Relaxed structures: Fm-3m MgO(100) on Fm-3m PbF2(111)

5 cells of MgO(100) on 3 of PbF2(111), with [001] along [10-1]; the film is strained by +3.5% and −0.4% in the plane and −0.6% along its normal. The learned potential PET-MAD placed the film on the substrate, for up to three pairs of terminations. DFT then relaxed up to 6 Å on each side of the interface, with the rest of the substrate held and the rest of the film rigid, and the same atoms of each slab alone.

The interface (36 F, 45 Mg, 45 O and 18 Pb atoms), relaxed in r2SCAN+rVV10:
144
Lattice="4.1675 0 0 -2.0838 10.8275 0 0 0 51.2" pbc="T T F"
F -0.001 0.006 6.853
F 2.083 3.616 6.853
F -0.001 7.225 6.853
Pb 2.077 1.208 7.516
Pb -0.007 4.817 7.516
Pb 2.077 8.426 7.516
F -0.001 2.412 8.443
F 2.083 6.021 8.443
F -0.001 9.63 8.443
F 2.085 1.206 9.977
F 0.001 4.815 9.977
F 2.085 8.425 9.977
Pb -0.003 2.409 10.903
Pb 2.08 6.019 10.903
Pb -0.003 9.628 10.903
F 0 0 11.773
F 2.084 3.609 11.773
F 0 7.218 11.773
F 0 2.406 13.475
F 2.084 6.015 13.475
F 0 9.624 13.475
Pb 0 0 14.325
Pb 2.084 3.609 14.325
Pb 0 7.218 14.325
F 2.084 1.203 15.176
F 0 4.812 15.176
F 2.084 8.421 15.176
F 0 0 16.877
F 2.084 3.609 16.877
F 0 7.218 16.877
Pb 2.084 1.203 17.728
Pb 0 4.812 17.728
Pb 2.084 8.421 17.728
F 0 2.406 18.579
F 2.084 6.015 18.579
F 0 9.624 18.579
F 2.084 1.203 20.28
F 0 4.812 20.28
F 2.084 8.421 20.28
Pb 2.082 6.055 21.133
Pb 0 9.608 21.092
Pb -0.002 2.398 21.184
F 0 7.194 21.904
F -0.003 0.059 21.974
F 2.083 3.607 22.215
F -0.023 9.552 23.443
F 2.082 5.961 23.696
F 0.002 2.542 23.883
Pb 2.085 3.855 24.563
Pb 2.082 10.703 24.575
Pb -0.005 7.38 24.69
F -0.002 5.09 25.395
F 2.079 8.399 25.39
F -0.006 10.473 25.671
O -0.007 7.849 27.396
Mg -0.007 5.627 27.525
Mg 2.077 7.952 27.492
O 2.076 5.683 27.556
Mg -0.007 10.21 27.588
O 2.077 10.195 27.605
O 2.076 1.519 27.7
O -0.008 3.539 27.702
Mg -0.008 1.484 27.762
Mg 2.076 3.572 27.779
Mg -0.007 7.913 29.627
O 2.076 7.934 29.617
O -0.008 5.778 29.679
Mg 2.076 5.789 29.667
O -0.008 10.075 29.682
Mg 2.076 10.087 29.688
O -0.008 1.433 29.783
Mg 2.076 1.433 29.768
Mg -0.008 3.62 29.77
O 2.076 3.619 29.784
Mg -0.008 1.428 31.821
O 2.076 1.426 31.819
O -0.008 3.619 31.822
Mg 2.076 3.624 31.821
Mg -0.008 5.791 31.786
O 2.076 5.794 31.786
O -0.008 7.935 31.766
Mg 2.076 7.935 31.775
Mg -0.008 10.079 31.788
O 2.076 10.081 31.788
O -0.008 1.443 33.883
Mg 2.075 1.443 33.883
Mg -0.008 3.608 33.883
O 2.075 3.608 33.883
O -0.008 5.774 33.883
Mg 2.075 5.774 33.883
Mg -0.008 7.939 33.883
O 2.075 7.939 33.883
O -0.008 10.105 33.883
Mg 2.075 10.105 33.883
Mg -0.008 1.443 35.964
O 2.075 1.443 35.964
O -0.008 3.608 35.964
Mg 2.075 3.608 35.964
Mg -0.008 5.774 35.964
O 2.075 5.774 35.964
O -0.008 7.939 35.964
Mg 2.075 7.939 35.964
Mg -0.008 10.105 35.964
O 2.075 10.105 35.964
O -0.008 1.443 38.044
Mg 2.075 1.443 38.044
Mg -0.008 3.608 38.044
O 2.075 3.608 38.044
O -0.008 5.774 38.044
Mg 2.075 5.774 38.044
Mg -0.008 7.939 38.044
O 2.075 7.939 38.044
O -0.008 10.105 38.044
Mg 2.075 10.105 38.044
Mg -0.009 1.442 40.127
O 2.074 1.441 40.111
O -0.01 3.607 40.111
Mg 2.074 3.607 40.127
Mg -0.009 5.772 40.127
O 2.074 5.772 40.111
O -0.01 7.938 40.111
Mg 2.074 7.938 40.127
Mg -0.009 10.104 40.127
O 2.074 10.103 40.111
O -0.01 1.44 42.189
Mg 2.074 1.442 42.208
Mg -0.01 3.608 42.208
O 2.074 3.605 42.189
O -0.01 5.771 42.189
Mg 2.074 5.774 42.208
Mg -0.01 7.939 42.208
O 2.074 7.936 42.189
O -0.01 10.102 42.189
Mg 2.074 10.104 42.208
Mg -0.009 1.44 44.279
O 2.075 1.439 44.3
O -0.009 3.605 44.3
Mg 2.075 3.605 44.279
Mg -0.009 5.771 44.279
O 2.075 5.77 44.3
O -0.009 7.936 44.3
Mg 2.075 7.936 44.279
Mg -0.009 10.102 44.279
O 2.075 10.101 44.3

The strained slab of Fm-3m MgO(100) alone (45 Mg and 45 O atoms), relaxed in r2SCAN+rVV10:
90
Lattice="4.1675 0 0 -2.0838 10.8275 0 0 0 30.24" pbc="T T F"
Mg -0.014 1.494 6.808
O 2.07 1.494 6.765
O -0.014 3.659 6.765
Mg 2.07 3.659 6.808
Mg -0.014 5.824 6.808
O 2.07 5.825 6.765
O -0.014 7.99 6.765
Mg 2.07 7.99 6.808
Mg -0.014 10.155 6.808
O 2.07 10.156 6.765
O -0.014 1.494 8.876
Mg 2.07 1.494 8.868
Mg -0.014 3.659 8.868
O 2.07 3.659 8.876
O -0.014 5.825 8.876
Mg 2.07 5.825 8.868
Mg -0.014 7.99 8.868
O 2.07 7.99 8.876
O -0.014 10.156 8.876
Mg 2.07 10.156 8.868
Mg -0.014 1.494 10.957
O 2.07 1.494 10.956
O -0.014 3.659 10.956
Mg 2.07 3.659 10.957
Mg -0.014 5.825 10.957
O 2.07 5.825 10.956
O -0.014 7.99 10.956
Mg 2.07 7.99 10.957
Mg -0.014 10.156 10.957
O 2.07 10.156 10.956
O -0.014 1.494 13.04
Mg 2.07 1.494 13.04
Mg -0.014 3.659 13.04
O 2.07 3.659 13.04
O -0.014 5.825 13.04
Mg 2.07 5.825 13.04
Mg -0.014 7.99 13.04
O 2.07 7.99 13.04
O -0.014 10.156 13.04
Mg 2.07 10.156 13.04
Mg -0.014 1.494 15.12
O 2.07 1.494 15.12
O -0.014 3.659 15.12
Mg 2.07 3.659 15.12
Mg -0.014 5.825 15.12
O 2.07 5.825 15.12
O -0.014 7.99 15.12
Mg 2.07 7.99 15.12
Mg -0.014 10.156 15.12
O 2.07 10.156 15.12
O -0.014 1.494 17.201
Mg 2.07 1.494 17.201
Mg -0.014 3.659 17.201
O 2.07 3.659 17.201
O -0.014 5.825 17.201
Mg 2.07 5.825 17.201
Mg -0.014 7.99 17.201
O 2.07 7.99 17.201
O -0.014 10.156 17.201
Mg 2.07 10.156 17.201
Mg -0.015 1.493 19.284
O 2.068 1.492 19.268
O -0.016 3.658 19.268
Mg 2.069 3.658 19.284
Mg -0.015 5.824 19.284
O 2.068 5.823 19.268
O -0.016 7.989 19.268
Mg 2.069 7.989 19.284
Mg -0.015 10.155 19.284
O 2.068 10.154 19.268
O -0.016 1.491 21.345
O 2.068 3.656 21.345
O -0.016 5.822 21.345
O 2.068 7.987 21.345
O -0.016 10.153 21.345
Mg 2.068 1.494 21.364
Mg -0.015 3.659 21.364
Mg 2.068 5.825 21.364
Mg -0.015 7.99 21.364
Mg 2.068 10.156 21.364
Mg -0.015 1.491 23.435
Mg 2.069 3.657 23.435
Mg -0.015 5.822 23.435
Mg 2.069 7.988 23.435
Mg -0.015 10.153 23.435
O 2.069 1.491 23.456
O -0.015 3.656 23.456
O 2.069 5.822 23.456
O -0.015 7.987 23.456
O 2.069 10.153 23.456
